Relaxed point defects in GaAl3As4 (P-43m)

Each is one defect in a periodic cell, named by the atoms that it adds and removes. Nearby atoms may have rearranged, and its site needn't be the most stable one. Unless it was free, the lattice is the bulk crystal's, which may come from another functional.

One interstitial Fe atom (Al18As24FeGa6, charge +2, atomic moments summing to 3.6 μB), loosely relaxed in r2SCAN:
49
Lattice="-5.6759 -5.6759 5.6759 -5.6759 5.6759 5.6759 -5.6759 0 -11.3517" pbc="T T T"
As -7.085 1.398 -7.114
Al -8.495 -2.742 -5.672
Ga -5.67 0.005 -5.667
Al -8.525 2.751 -5.688
As -9.946 -4.242 -4.249
As -7.072 -1.406 -4.234
As -9.943 1.395 -4.248
Al -11.306 2.89 -2.895
Al -11.406 -2.784 -2.81
Al -8.496 0.009 -2.837
Al -2.848 -0.005 -2.835
Al -5.616 2.781 -2.786
As -7.08 -4.25 -1.409
As -9.903 -1.437 -1.438
As -4.256 -1.42 -1.425
As -7.101 1.422 -1.415
As -12.752 1.452 -1.44
As -9.936 4.243 -1.4
Al -8.496 -2.84 0.01
Fe -14.17 -0.004 0.002
Ga -11.233 0.024 -0.014
Ga -5.671 -0.01 -0.008
Ga -0.106 -0.021 -0.016
Al -8.495 2.84 0.008
As -9.922 -4.256 1.407
As -12.755 -1.433 1.416
As -7.09 -1.416 1.414
As -1.459 -1.435 1.431
As -9.904 1.436 1.442
As -4.254 1.418 1.41
As -7.096 4.274 1.421
Al -5.683 -2.837 2.824
Al -8.497 -0.012 2.836
Al -2.862 0.004 2.836
Al -11.344 2.837 2.848
Al -5.733 2.782 2.779
Al -14.194 0.01 2.917
As -7.11 -4.241 4.239
As -4.27 -1.422 4.242
As -4.284 4.236 4.23
As -9.93 -1.407 4.252
As -7.104 1.42 4.26
Al -8.529 -2.841 5.669
Ga -11.343 -0.003 5.679
Ga -5.681 0.002 5.652
Al -8.532 2.831 5.661
As -7.098 -1.419 7.068
As -9.937 1.428 7.094
Al -8.519 -0.004 8.454

One interstitial Fe atom (Al18As24FeGa6, charge +4, atomic moments summing to 3.6 μB), relaxed in r2SCAN:
49
Lattice="-5.6759 -5.6759 5.6759 -5.6759 5.6759 5.6759 -5.6759 0 -11.3517" pbc="T T T"
As -7.098 -1.405 -9.923
As -7.124 1.422 -7.101
Al -8.514 -2.829 -5.791
Ga -5.583 0.095 -5.773
Al -8.525 2.846 -5.693
As -9.919 -4.241 -4.261
As -7.082 -1.404 -4.268
As -9.941 1.44 -4.288
Al -11.456 -2.831 -2.862
Fe -8.506 -2.81 -2.851
Al -8.501 0.109 -2.851
Al -11.343 2.843 -2.868
Al -2.82 0.009 -2.845
As -12.754 1.427 -1.461
As -7.089 -4.239 -1.439
As -9.924 -1.406 -1.431
As -4.223 -1.389 -1.413
As -7.063 1.441 -1.41
As -9.931 4.236 -1.421
Ga -5.646 -0.002 -0.001
Al -8.483 2.845 -0.007
Al -8.49 -2.831 0.092
Ga -11.421 0.091 0.067
As -9.93 -4.249 1.436
As -12.751 -1.44 1.395
As -7.064 -1.388 1.421
As -9.883 1.422 1.401
As -4.254 1.439 1.406
As -7.097 4.273 1.419
Al -11.339 -2.831 2.843
Al -5.666 -2.837 2.824
Al -14.178 -0.094 2.825
Al -8.484 0.009 2.839
Al -2.849 0.009 2.812
Al -11.228 2.846 2.834
Al -5.666 2.833 2.825
As -7.098 -4.213 4.239
As -9.908 -1.408 4.225
As -4.267 -1.391 4.229
As -7.079 1.44 4.244
Ga -5.786 5.581 5.55
Ga -5.68 0.003 5.645
Al -8.519 -2.84 5.675
Al -8.487 2.836 5.656
Ga -11.223 -0.095 5.773
As -7.103 -1.386 7.061
As -9.911 1.462 7.088
Al -8.509 0.008 8.494
As -9.909 -1.402 9.907

One interstitial Fe atom (Al18As24FeGa6, charge -4), loosely relaxed in r2SCAN:
49
Lattice="-5.6759 -5.6759 5.6759 -5.6759 5.6759 5.6759 -5.6759 0 -11.3517" pbc="T T T"
Al -8.514 -0.011 -8.508
As -9.916 -1.439 -7.06
As -7.086 1.432 -7.14
Ga -5.647 0.066 -5.687
Al -8.518 2.766 -5.667
Al -8.416 -2.798 -5.595
Ga -11.352 -0.016 -5.638
As -9.966 -4.296 -4.295
As -7.08 -1.26 -4.238
As -9.964 1.424 -4.234
Al -11.29 -2.87 -2.867
Al -2.882 -0.052 -2.789
Al -8.496 0.081 -2.807
Al -11.356 2.838 -2.803
As -4.337 -1.517 -1.51
As -12.804 1.452 -1.518
As -15.596 -1.417 -1.407
As -9.917 -1.404 -1.42
As -7.054 1.462 -1.388
As -9.913 4.297 -1.437
As -7.074 -4.22 -1.284
Al -8.502 -2.794 0.038
Ga -5.596 -0.056 -0.037
Ga -0.061 0.008 0.015
Al -8.47 2.903 -0.007
Ga -11.246 0.1 0.053
Fe -13.361 0.739 0.723
As -9.905 -4.22 1.44
As -12.853 -1.521 1.426
As -4.251 1.416 1.426
As -7.07 -1.389 1.46
As -9.756 1.485 1.461
As -7.064 4.277 1.456
Al -12.1 2.08 2.063
Al -11.374 -2.799 2.807
Al -5.663 -2.828 2.86
Al -8.455 0.027 2.884
Al -14.109 0.095 2.877
Al -5.66 2.836 2.861
As -7.127 -4.255 4.226
As -9.932 -1.39 4.263
As -7.069 1.437 4.31
Al -8.516 -2.838 5.671
Ga -11.323 0.025 5.736
Al -8.554 2.904 5.653
As -7.105 -1.461 7.1
As -9.908 1.437 7.119
As -7.12 4.233 7.106
Al -8.5 0.005 8.5

One interstitial Fe atom (Al18As24FeGa6, charge -3, atomic moments summing to 1 μB), loosely relaxed in r2SCAN:
49
Lattice="-5.6759 -5.6759 5.6759 -5.6759 5.6759 5.6759 -5.6759 0 -11.3517" pbc="T T T"
Al -8.512 -0.008 -8.495
As -9.912 -1.439 -7.058
As -7.083 1.442 -7.124
Ga -11.34 -0.008 -5.653
Ga -5.643 0.062 -5.682
Al -8.52 2.792 -5.663
Al -8.427 -2.796 -5.594
As -9.988 -4.296 -4.291
As -12.772 -1.436 -4.251
As -7.073 -1.272 -4.239
As -9.951 1.423 -4.232
Al -11.296 -2.847 -2.86
Al -2.886 -0.043 -2.781
Al -8.49 0.064 -2.804
Al -11.341 2.86 -2.813
As -4.341 -1.506 -1.503
As -12.794 1.46 -1.535
As -15.598 -1.405 -1.403
As -9.903 -1.419 -1.421
As -7.056 1.459 -1.383
As -9.912 4.289 -1.424
As -7.081 -4.232 -1.302
Al -8.487 -2.802 0.04
Ga -5.597 -0.039 -0.033
Ga -0.075 0.003 0.005
Ga -11.249 0.066 0.034
Al -8.473 2.888 0.006
Fe -13.4 0.688 0.672
As -9.894 -4.225 1.436
As -1.445 -1.432 1.433
As -4.241 1.424 1.434
As -12.825 -1.533 1.462
As -7.062 -1.387 1.463
As -9.777 1.46 1.451
As -7.068 4.284 1.458
Al -12.109 2.066 2.052
Al -11.338 -2.817 2.836
Al -5.664 -2.829 2.859
Al -8.456 0.034 2.88
Al -14.134 0.082 2.877
Al -5.664 2.844 2.856
As -7.128 -4.246 4.232
As -9.92 -1.388 4.271
As -7.069 1.449 4.309
Al -8.56 2.912 5.648
Al -8.511 -2.83 5.68
Ga -11.334 0.027 5.721
As -9.919 1.441 7.107
Al -8.514 0.012 8.49

One interstitial Fe atom (Al18As24FeGa6, charge -1, atomic moments summing to 2.5 μB), relaxed in r2SCAN:
49
Lattice="-5.6759 -5.6759 5.6759 -5.6759 5.6759 5.6759 -5.6759 0 -11.3517" pbc="T T T"
As -7.097 1.422 -7.107
Al -8.53 -2.83 -5.697
Ga -5.683 0.018 -5.668
Al -8.511 2.822 -5.674
As -9.936 -4.258 -4.263
As -7.098 -1.42 -4.253
As -9.94 1.418 -4.257
Al -11.35 -2.849 -2.846
Al -5.658 -2.831 -2.821
Al -8.509 0.015 -2.845
Al -2.826 -0.001 -2.836
Al -11.349 2.831 -2.833
Al -5.675 2.823 -2.842
As -9.916 -1.441 -1.44
As -4.254 -1.4 -1.41
As -12.793 1.429 -1.449
As -7.1 1.424 -1.416
As -9.94 4.249 -1.41
Al -8.506 -2.85 -0.007
Ga -11.321 -0.015 -0.034
Ga -5.683 0.006 0.011
Al -8.52 2.833 0
As -9.915 -4.255 1.42
As -12.784 -1.447 1.433
As -7.096 -1.424 1.425
Fe -12.747 1.39 1.397
As -9.908 1.43 1.441
As -4.254 1.425 1.421
As -7.098 4.247 1.426
Al -5.672 -2.832 2.834
Al -8.511 -0.01 2.847
Al -2.838 -0.001 2.829
Al -5.68 2.839 2.84
Al -14.21 -0.01 2.855
As -7.086 -4.258 4.25
As -4.266 -1.401 4.25
As -9.925 -1.434 4.254
As -12.764 1.413 4.259
As -7.106 1.426 4.259
As -4.256 4.242 4.253
Al -8.508 -2.841 5.672
Ga -11.346 -0.021 5.675
Ga -5.695 0.002 5.677
Al -8.521 2.849 5.679
Ga -5.676 5.657 5.672
As -7.104 -1.425 7.096
As -9.932 1.417 7.092
As -7.102 4.247 7.1
Al -8.529 -0.012 8.509

One interstitial Fe atom (Al18As24FeGa6, charge +1, atomic moments summing to 2.9 μB), relaxed in r2SCAN:
49
Lattice="-5.6759 -5.6759 5.6759 -5.6759 5.6759 5.6759 -5.6759 0 -11.3517" pbc="T T T"
As -7.1 1.422 -7.093
Al -8.597 -2.749 -5.709
Ga -5.661 0.018 -5.685
Al -8.536 2.835 -5.686
As -9.928 -4.267 -4.27
As -7.09 -1.412 -4.266
As -9.946 1.42 -4.256
As -12.777 -1.414 -4.246
As -12.775 4.243 -4.24
Al -11.368 -2.852 -2.853
Al -8.51 0.02 -2.851
Al -5.637 -2.77 -2.781
Al -14.207 -0.012 -2.818
Al -2.82 0.013 -2.838
Al -11.36 2.83 -2.823
As -9.88 -1.476 -1.477
As -4.224 -1.387 -1.392
As -12.78 1.411 -1.372
As -7.1 1.422 -1.423
As -9.947 4.233 -1.4
Ga -11.266 -0.122 -0.071
Al -8.497 -2.854 0.004
Ga -5.68 0.016 0.009
Al -8.511 2.837 0.004
As -9.924 -4.254 1.424
As -12.77 -1.432 1.416
As -7.1 -1.419 1.41
Fe -12.754 1.415 1.383
As -9.955 1.41 1.415
As -4.254 1.429 1.418
As -7.1 4.254 1.421
Al -5.691 -2.845 2.829
Al -8.522 -0.014 2.842
Al -2.833 0.017 2.823
Al -5.687 2.827 2.83
Al -11.337 -2.84 2.852
Al -14.226 -0.042 2.879
As -4.292 -1.379 4.215
As -7.115 1.424 4.247
As -4.269 4.236 4.247
As -7.086 -4.254 4.266
As -9.916 -1.435 4.257
As -12.748 1.405 4.25
Al -8.506 -2.842 5.683
Ga -11.32 -0.031 5.682
Ga -5.703 0.011 5.675
Al -8.511 2.829 5.687
Ga -5.68 5.64 5.664
As -9.93 1.421 7.105

One interstitial Fe atom (Al18As24FeGa6, charge +3, atomic moments summing to 4.2 μB), relaxed in r2SCAN:
49
Lattice="-5.6759 -5.6759 5.6759 -5.6759 5.6759 5.6759 -5.6759 0 -11.3517" pbc="T T T"
As -7.141 1.408 -7.087
Al -8.529 -2.837 -5.779
Ga -5.596 0.089 -5.76
Al -8.54 2.841 -5.674
As -9.937 -4.26 -4.253
As -7.094 -1.423 -4.259
As -9.954 1.42 -4.275
As -4.265 1.411 -4.221
Al -11.353 2.839 -2.86
Al -11.466 -2.837 -2.846
Fe -8.51 -2.829 -2.842
Al -2.826 -0.007 -2.826
Al -8.516 0.103 -2.838
Al -5.679 2.839 -2.817
As -12.768 1.413 -1.454
As -9.936 -1.426 -1.417
As -4.24 -1.406 -1.398
As -7.078 1.42 -1.401
As -9.945 4.222 -1.408
Ga -5.661 0.003 0.012
Al -8.49 2.841 0.001
Al -8.504 -2.836 0.104
Ga -11.43 0.086 0.076
As -12.761 -1.451 1.408
As -7.074 -1.405 1.432
As -1.436 -1.425 1.437
As -9.891 1.409 1.412
As -4.262 1.424 1.422
As -7.106 4.256 1.429
Al -5.679 -2.848 2.837
Al -14.192 -0.095 2.838
Al -2.864 -0.004 2.82
Al -11.242 2.839 2.846
Al -5.679 2.826 2.837
Al -8.491 -0.002 2.853
As -9.916 -1.427 4.235
As -4.282 -1.407 4.242
As -7.107 -4.235 4.253
As -12.772 1.416 4.256
As -7.093 1.424 4.254
Ga -5.781 5.577 5.576
Al -8.53 -2.85 5.686
Ga -5.694 0.001 5.662
Al -8.501 2.827 5.666
Ga -11.245 -0.098 5.769
As -7.117 -1.406 7.074
As -9.924 1.441 7.098
Al -8.529 -0.006 8.501
As -9.922 -1.425 9.919

One interstitial Fe atom (Al36As48FeGa12, atomic moments summing to 2.1 μB), relaxed in r2SCAN:
97
Lattice="5.6759 11.3517 5.6759 5.6759 5.6759 -11.3517 -5.6759 11.3517 -5.6759" pbc="T T T"
Al 2.817 16.994 -14.169
Al 2.836 22.685 -14.187
As 4.25 12.777 -12.775
As 1.403 15.605 -12.756
Al 2.838 8.514 -11.352
Ga -0.001 11.354 -11.352
Al 2.832 19.868 -11.364
Ga 5.666 11.357 -11.345
Al 2.839 14.19 -11.349
Ga -0.01 17.036 -11.344
Ga 5.67 22.708 -11.345
As 4.255 9.926 -9.925
As 1.421 12.777 -9.929
As -1.422 15.604 -9.928
As 4.258 15.606 -9.932
As 1.426 18.451 -9.933
As 4.253 21.275 -9.936
As 7.096 24.127 -9.926
Al 5.689 8.516 -8.508
Al 2.841 11.358 -8.516
Al 0.007 14.196 -8.508
Al 5.681 14.187 -8.515
Al 2.843 17.028 -8.518
Al 0.003 19.861 -8.513
Al 5.677 19.864 -8.514
Al 2.837 22.692 -8.515
Al 8.513 22.7 -8.513
Al 5.673 25.541 -8.513
As 4.249 7.106 -7.104
As 1.427 9.925 -7.103
As 7.087 9.941 -7.089
As -1.434 12.786 -7.119
As 4.253 12.78 -7.1
As 1.427 15.614 -7.105
As 7.096 15.607 -7.096
As 4.253 18.451 -7.099
As 1.418 21.281 -7.096
As 7.095 21.283 -7.096
As 4.248 24.125 -7.104
Al 2.837 2.836 -5.675
Ga 0.001 5.679 -5.674
Al 2.842 8.513 -5.666
Ga 0.022 11.323 -5.697
Ga 5.674 11.361 -5.669
Al -2.859 14.209 -5.707
Al 2.835 14.197 -5.683
Al 8.516 14.189 -5.677
Ga 0.003 17.019 -5.68
Ga 5.679 17.03 -5.675
Al 2.835 19.861 -5.676
As 4.258 9.933 -4.251
As -4.247 12.772 -4.255
Fe -1.399 12.763 -4.271
As -1.419 15.597 -4.259
As 4.256 15.606 -4.26
As 9.931 15.608 -4.256
As 1.421 18.445 -4.253
As 7.099 18.454 -4.25
As 4.251 21.285 -4.259
As 1.423 7.1 -4.249
As -1.434 9.907 -4.242
As 1.443 12.788 -4.243
As 7.104 12.777 -4.249
Al 2.839 5.673 -2.838
Al 0.008 8.516 -2.826
Al 2.834 11.342 -2.831
Al 0.032 14.21 -2.817
Al 5.676 14.19 -2.838
Al 2.843 17.025 -2.841
Al 8.514 17.023 -2.837
Al -0.006 19.859 -2.843
Al 5.666 19.864 -2.842
Al 2.83 22.692 -2.833
As 1.403 4.27 -1.426
As 4.253 7.095 -1.424
As 1.431 9.922 -1.413
As -1.424 12.776 -1.433
As 4.251 12.774 -1.427
As 1.428 15.62 -1.407
As 7.095 15.607 -1.419
As -1.428 18.446 -1.428
As 4.25 18.452 -1.423
As 1.412 21.273 -1.429
Al 2.844 8.507 0.006
Ga 0.002 11.345 -0.01
Ga 5.677 11.354 -0.002
Al 2.841 14.186 0.002
Al 2.827 19.866 -0.004
Ga 0.006 22.697 -0.006
As 1.427 7.091 1.424
As 4.256 9.934 1.418
As 1.42 12.772 1.42
As 7.1 12.772 1.423
As 4.255 15.606 1.42
Al 2.837 11.347 2.838
Al 5.675 14.186 2.835
As 4.252 12.776 4.252
